Relaxed crystal structures

HfPdAu2 (Pmmn), relaxed in r2SCAN:
{"group": "Pmmn", "origin": 2, "cell": {"a": 4.803, "b": 5.705, "c": 5.027}, "sites": [["Hf", "2a", 0.25, 0.25, 0.1475], ["Pd", "2b", 0.25, 0.75, 0.1489], ["Au", "4e", 0.25, 0.5029, 0.6584]]}

Hf2Pd3Hg (P4mm), relaxed in r2SCAN:
{"group": "P4mm", "cell": {"a": 3.475, "c": 8.768}, "sites": [["Hf", "1a", 0, 0, 0], ["Hf", "1b", 0.5, 0.5, 0.4686], ["Pd", "1a", 0, 0, 0.3169], ["Pd", "1a", 0, 0, 0.6399], ["Pd", "1b", 0.5, 0.5, 0.1408], ["Hg", "1b", 0.5, 0.5, 0.808]]}

Pd2HfIn (Fm-3m), relaxed in LDA:
{"group": "Fm-3m", "cell": {"a": 6.444}, "sites": [["Pd", "8c", 0.25, 0.25, 0.25], ["Hf", "4a", 0, 0, 0], ["In", "4b", 0.5, 0.5, 0.5]]}

LaHfPd6 (P4/mmm), relaxed in r2SCAN:
{"group": "P4/mmm", "cell": {"a": 4.094, "c": 8.175}, "sites": [["La", "1a", 0, 0, 0], ["Hf", "1b", 0, 0, 0.5], ["Pd", "1c", 0.5, 0.5, 0], ["Pd", "1d", 0.5, 0.5, 0.5], ["Pd", "4i", 0, 0.5, 0.2681]]}

LaHfPd6 (Fm-3m), relaxed in r2SCAN:
{"group": "Fm-3m", "cell": {"a": 8.166}, "sites": [["La", "4a", 0, 0, 0], ["Hf", "4b", 0.5, 0.5, 0.5], ["Pd", "24d", 0, 0.25, 0.25]]}
